Relaxed surfaces of RuSi (P213)

Miller indices refer to the conventional cell with roughly a = 4.7 Å. A slab's termination, or an adsorbate's site, needn't be the most stable one. Unless it was free, the lattice is the bulk crystal's, which may come from another functional.

A (201) slab (20 Ru and 20 Si atoms), relaxed in r2SCAN:
40
Lattice="4.7046 0 0 0 10.5198 0 0 0 23.5192" pbc="T T F"
Si 2.847 3.685 7.332
Ru 1.793 8.871 7.363
Ru 2.869 6.089 7.546
Si 1.846 0.786 7.564
Si 4.275 9.704 7.613
Si 0.482 6.816 7.748
Ru 0.512 4.371 7.825
Ru 4.112 1.679 7.87
Si 2.746 7.818 9.296
Ru 1.803 2.358 9.406
Ru 2.88 10.237 9.516
Si 1.955 5.094 9.565
Si 4.282 3.262 9.677
Ru 4.205 6.01 9.923
Ru 0.561 8.662 9.923
Si 0.398 0.539 9.992
Si 2.772 1.535 11.463
Ru 2.928 3.953 11.502
Ru 1.829 6.592 11.456
Si 1.951 9.293 11.736
Si 4.304 7.538 11.783
Ru 0.575 2.359 12.018
Si 0.42 4.777 12.056
Ru 4.181 10.24 12.063
Si 2.75 5.773 13.528
Ru 1.853 0.302 13.596
Ru 2.913 8.169 13.596
Si 1.929 3.05 13.842
Si 4.307 1.217 13.954
Ru 0.528 6.595 14.004
Ru 4.155 3.954 14.113
Si 0.394 9.014 14.223
Ru 1.76 4.633 15.649
Ru 2.864 1.941 15.694
Si 2.835 10.016 15.771
Si 1.922 7.128 15.906
Ru 0.517 0.223 15.973
Si 4.198 5.526 15.955
Si 0.495 2.627 16.187
Ru 4.146 7.961 16.157

A (321) slab (36 Ru and 36 Si atoms), relaxed in r2SCAN with the first 31 atoms held:
72
Lattice="8.1486 0 0 2.7162 10.1631 0 0 0 25.5803" pbc="T T F"
Ru 7.821 6.319 10.711
Si 9.745 7.768 10.826
Ru 3.698 0.363 11.014
Si 6.077 0.363 11.014
Ru 2.389 2.93 11.037
Si 4.312 8.838 10.982
Si 4.312 4.809 11.235
Ru 7.821 2.003 11.294
Ru 5.105 2.689 11.969
Si 7.028 4.138 12.084
Si 1.596 5.209 12.239
Ru 3.698 6.896 12.272
Si 6.077 6.896 12.272
Ru 10.538 9.463 12.294
Si 1.596 1.179 12.492
Ru 7.821 8.536 12.552
Ru 5.105 9.223 13.226
Si 4.312 0.509 13.341
Si 7.028 1.579 13.497
Ru 0.982 3.267 13.529
Si 3.361 3.267 13.529
Ru 7.821 5.834 13.552
Si 9.745 7.712 13.749
Ru 5.105 4.907 13.809
Ru 2.389 5.593 14.483
Si 4.312 7.042 14.598
Ru 5.105 2.204 14.809
Si 7.028 8.113 14.754
Si 3.361 9.8 14.786
Ru 9.13 9.8 14.786
Si 7.028 4.083 15.007
Si 9.789 9.706 7.288
Ru 0.802 1.115 7.416
Si 3.269 1.154 7.45
Ru 5.153 2.763 7.599
Ru 7.915 3.777 7.567
Si 9.525 5.469 7.657
Ru 2.395 3.359 8.205
Si 4.309 4.76 8.375
Si 7.127 5.898 8.415
Ru 9.164 7.615 8.465
Ru 5.126 0.068 8.578
Si 3.343 7.717 8.615
Si 6.978 1.834 8.697
Ru 5.089 9.327 8.791
Ru 10.569 9.905 9.549
Si 1.585 1.242 9.608
Si 4.336 2.274 9.705
Ru 5.123 6.542 9.657
Ru 6.384 3.985 9.802
Si 8.77 4.013 9.784
Si 7.026 8.388 9.79
Ru 2.398 5.63 10.044
Ru 2.414 1.298 14.958
Ru 7.816 1.835 15.819
Ru 6.349 6.217 15.937
Si 1.556 3.358 15.965
Si 4.252 4.445 15.958
Si 8.781 6.273 16.095
Ru 5.139 8.828 16.076
Ru 2.444 7.834 16.236
Si 4.339 0.394 16.323
Ru 7.838 8.424 16.971
Si 9.753 9.927 17.054
Si 1.734 0.867 17.177
Ru 3.68 2.494 17.194
Ru 2.402 5.125 17.238
Si 6.062 2.727 17.322
Ru 7.866 4.345 17.324
Si 4.259 6.98 17.458
Ru 5.117 4.93 18.045
Si 7.016 6.444 18.192

A (100) slab with H added as an adsorbate (1 H, 16 Ru and 16 Si atoms), relaxed in RPBE with the first 16 atoms held:
33
Lattice="4.7581 4.7581 0 -4.7581 4.7581 0 0 0 22.7103" pbc="T T F"
Ru -1.918 2 6.169
Si 0.482 2.754 6.218
Ru -1.918 6.758 6.169
Si 0.482 7.512 6.218
Si -1.907 4.368 6.88
Si 2.851 4.368 6.88
Ru -4.207 5.211 7.116
Ru 0.551 5.211 7.116
Si 1.942 1.954 8.439
Ru -0.538 2.934 8.43
Si 1.942 6.712 8.439
Ru -0.538 7.693 8.43
Si -0.404 0.416 9.339
Si -0.404 5.174 9.339
Ru -2.926 4.156 9.503
Ru 1.832 4.156 9.503
Ru -1.824 6.544 10.71
Ru 2.933 6.527 10.714
Si 0.398 2.803 10.882
Si 0.418 7.544 10.864
Si -1.946 4.332 11.743
Ru 0.559 0.578 11.824
Si 2.807 4.315 11.761
Ru 0.527 5.303 11.775
Ru -0.603 2.851 13.112
Ru -0.515 7.595 13.079
Si -2.787 6.726 13.331
Si 1.903 6.72 13.346
Ru 1.897 4.346 14.035
Si -0.494 5.153 14.002
Si 4.208 5.161 13.969
Ru -2.845 4.365 14.125
H -3.994 5.135 15.16

A (100) slab with H added as an adsorbate (1 H, 16 Ru and 16 Si atoms), relaxed in RPBE with the first 16 atoms held:
33
Lattice="4.7581 4.7581 0 -4.7581 4.7581 0 0 0 22.7103" pbc="T T F"
Ru -1.918 2 6.169
Si 0.482 2.754 6.218
Ru -1.918 6.758 6.169
Si 0.482 7.512 6.218
Si -1.907 4.368 6.88
Si 2.851 4.368 6.88
Ru -4.207 5.211 7.116
Ru 0.551 5.211 7.116
Si 1.942 1.954 8.439
Ru -0.538 2.934 8.43
Si 1.942 6.712 8.439
Ru -0.538 7.693 8.43
Si -0.404 0.416 9.339
Si -0.404 5.174 9.339
Ru -2.926 4.156 9.503
Ru 1.832 4.156 9.503
Ru -1.843 6.534 10.701
Ru 2.929 6.536 10.708
Si 0.407 2.804 10.889
Si 0.398 7.558 10.868
Ru 0.537 0.557 11.78
Si -1.931 4.323 11.769
Si 2.812 4.314 11.78
Ru 0.543 5.312 11.757
Ru -0.533 2.826 13.113
Ru -0.533 7.576 13.084
Si 1.93 6.715 13.297
Si 1.909 1.975 13.388
Ru -2.864 4.355 14.012
Si -0.511 5.137 13.992
Si 4.276 5.127 14.01
Ru 1.916 4.346 14.094
H 2.266 3.574 15.488
